Relaxed structures from a DFT study of a proton bound to O at the 180° domain wall on (010) in polar orthorhombic (Pca21) ZrO2

They can include metastable forms and reference structures, such as a clean host or a free molecule. Learned potentials proposed many of the starting structures, and made any amorphous part.

The defect with the wall at one place (HO112Zr56, charge +1), relaxed in r2SCAN+rVV10:
169
Lattice="5.0826 5.2714 0 -5.0826 5.2714 0 0.0007 0.0002 35.3542" pbc="T T T"
O -1.227 1.373 0.218
O -3.769 6.53 0.219
O 1.314 6.529 0.219
O -1.227 6.645 0.218
Zr 0.073 2.812 1.157
Zr -2.469 5.095 1.159
Zr 2.614 5.094 1.159
Zr 0.073 8.083 1.157
O -3.116 3.309 2.127
O 1.966 3.31 2.128
O -0.574 4.6 2.127
O -0.574 9.871 2.127
O -0.56 1.965 2.9
O -3.1 5.947 2.901
O 1.982 5.948 2.9
O -0.56 7.237 2.899
Zr 0.101 0.173 3.858
Zr 0.102 5.445 3.857
Zr -2.439 7.742 3.859
Zr 2.643 7.742 3.859
O -1.169 3.878 4.838
O -3.71 4.041 4.838
O 1.373 4.041 4.838
O -1.169 9.15 4.838
O -1.163 1.239 5.243
O -1.163 6.51 5.243
O -3.705 6.681 5.243
O 1.377 6.681 5.243
Zr 0.1 2.81 6.199
Zr -2.442 5.114 6.201
Zr 2.64 5.114 6.202
Zr 0.1 8.081 6.201
O -3.132 3.341 7.206
O 1.95 3.341 7.206
O -0.59 4.585 7.207
O -0.59 9.857 7.206
O -0.577 1.957 7.931
O -3.117 5.973 7.932
O 1.966 5.971 7.933
O -0.576 7.229 7.932
Zr 0.114 0.181 8.898
Zr 0.114 5.448 8.899
Zr -2.428 7.756 8.9
Zr 2.658 7.754 8.899
O -1.156 3.877 9.901
O -3.698 4.057 9.901
O 1.385 4.056 9.902
O -1.157 9.155 9.9
O -1.142 1.241 10.3
O -1.142 6.516 10.295
O -3.685 6.696 10.294
O 1.399 6.697 10.295
Zr -2.424 5.125 11.247
Zr 2.656 5.124 11.25
Zr 0.119 8.094 11.237
Zr 0.117 2.814 11.255
O 1.969 3.348 12.263
O -3.122 3.355 12.271
O -0.567 4.597 12.255
O -0.578 9.862 12.273
O -0.559 1.965 13.007
O -3.099 5.977 12.984
O 1.984 5.983 12.99
O -0.554 7.242 12.986
Zr 0.122 5.475 13.938
Zr -2.389 7.758 13.938
Zr 0.132 0.179 13.957
Zr 2.658 7.761 13.952
O -1.147 3.91 14.922
O 1.4 4.064 14.936
O -3.683 4.067 14.984
O -1.144 9.166 14.976
O -3.655 6.704 15.332
O -1.122 1.27 15.394
O -1.125 6.52 15.361
O 1.409 6.703 15.357
Zr 0.161 2.858 16.174
Zr -2.409 5.128 16.336
Zr 2.661 5.127 16.329
Zr 0.128 8.092 16.322
O 1.964 3.341 17.317
O -0.546 4.562 17.315
O -0.582 9.908 17.349
O -3.122 3.348 17.357
O -0.495 2.025 18.077
O -3.109 5.957 18.056
O 1.985 5.988 18.056
O -0.554 7.232 18.055
H -0.191 2.758 18.641
Zr 0.095 5.448 19.042
Zr -2.426 7.735 19.033
Zr -4.958 5.361 19.091
Zr 2.534 7.738 19.095
O -1.151 3.814 19.972
O -3.708 4.022 20.048
O 1.372 4.029 19.991
O -1.157 9.104 20.035
O -1.183 6.477 20.41
O 3.893 6.478 20.37
O -3.726 6.668 20.401
O 1.337 6.656 20.439
Zr 0.101 2.778 21.434
Zr -2.434 5.097 21.437
Zr 2.631 5.085 21.409
Zr 0.074 8.051 21.454
O -3.116 3.292 22.365
O 1.964 3.291 22.358
O -0.575 4.58 22.352
O -0.582 9.855 22.367
O -0.61 1.934 23.123
O -3.153 5.937 23.12
O 1.932 5.93 23.121
O -0.619 7.202 23.138
Zr 0.043 0.153 24.133
Zr 0.05 5.422 24.132
Zr -2.499 7.716 24.134
Zr 2.586 7.711 24.126
O 1.282 3.873 25.044
O -1.259 3.996 25.038
O 3.822 3.996 25.043
O 1.282 9.144 25.042
O -1.232 6.516 25.488
O 3.852 6.517 25.485
O -3.773 6.625 25.483
O 1.309 6.622 25.482
Zr 0.013 2.795 26.453
Zr -2.526 5.077 26.454
Zr 2.556 5.079 26.456
Zr 0.015 8.066 26.453
O -1.879 3.288 27.393
O -4.422 4.588 27.393
O 0.66 4.588 27.393
O -1.879 8.559 27.394
O 0.666 1.945 28.169
O -1.877 5.933 28.171
O 3.207 5.934 28.17
O 0.667 7.216 28.169
Zr 0.01 0.157 29.154
Zr 0.009 5.429 29.154
Zr -2.532 7.724 29.155
Zr 2.55 7.725 29.156
O 1.275 3.865 30.099
O -1.267 4.02 30.099
O 3.816 4.02 30.099
O 1.275 9.136 30.099
O -1.258 1.383 30.516
O -3.8 6.502 30.516
O 1.283 6.503 30.516
O -1.258 6.654 30.516
Zr 0.011 2.798 31.492
Zr -2.53 5.092 31.493
Zr 2.553 5.092 31.493
Zr 0.011 8.069 31.492
O -1.872 3.299 32.445
O -4.414 4.593 32.444
O 0.668 4.593 32.444
O -1.872 8.571 32.445
O 0.685 1.958 33.221
O -1.857 5.937 33.221
O 3.225 5.937 33.221
O 0.685 7.23 33.221
Zr 0.04 0.172 34.192
Zr 0.039 5.444 34.193
Zr -2.502 7.726 34.194
Zr 2.581 7.726 34.194
O -1.201 3.892 35.128
O -3.742 4.01 35.127
O 1.341 4.01 35.127
O -1.201 9.164 35.129
